Relaxed structures from a DFT study of the gas-phase silylation Ti(N(CH3)2)2Cl2 + SiH4 → Ti(N(CH3)2)(SiH3)Cl2 + HN(CH3)2

They can include metastable forms and fragments. Learned potentials proposed many of the starting structures.

A free molecule (2 C, 2 Cl, 9 H, 1 N, 1 Si and 1 Ti atoms, singlet), relaxed in ωB97X-D3(BJ):
16
pbc="F F F"
Ti -1.163 -0.878 0.574
C 0.529 -0.399 -1.721
H 0.935 0.612 -1.901
H -0.463 -0.463 -2.189
H 1.193 -1.137 -2.205
N 0.437 -0.661 -0.29
C 1.707 -0.565 0.416
H 1.565 -0.749 1.491
H 2.422 -1.31 0.026
H 2.143 0.442 0.29
Cl -1.033 -1.589 2.654
Cl -2.888 -1.333 -0.718
Si -1.347 1.607 0.864
H -0.156 2.091 1.622
H -2.569 2.081 1.571
H -1.312 2.25 -0.483

The products' complex (4 C, 2 Cl, 16 H, 2 N, 1 Si and 1 Ti atoms, singlet), relaxed in ωB97X-D3(BJ):
26
pbc="F F F"
Ti 0.087 -0.585 -0.333
C -2.66 -1.662 0.875
H -3.653 -1.525 1.338
H -2.784 -2.068 -0.137
H -2.082 -2.378 1.476
N -1.918 -0.389 0.813
C -1.836 0.227 2.149
H -1.326 1.197 2.089
H -2.84 0.378 2.582
H -1.255 -0.433 2.806
C 2.018 0.069 -2.488
H 1.129 -0.121 -3.1
H 2.847 -0.555 -2.867
H 2.306 1.13 -2.602
N 1.766 -0.252 -1.088
C 2.951 0.001 -0.275
H 3.78 -0.648 -0.608
H 3.276 1.053 -0.376
H 2.756 -0.208 0.783
Cl 0.71 -1.823 1.461
Cl -1.165 -1.078 -2.123
Si 0.059 1.93 -0.185
H 0.94 2.352 0.949
H -1.273 2.566 0.075
H 0.595 2.58 -1.415
H -2.427 0.245 0.202
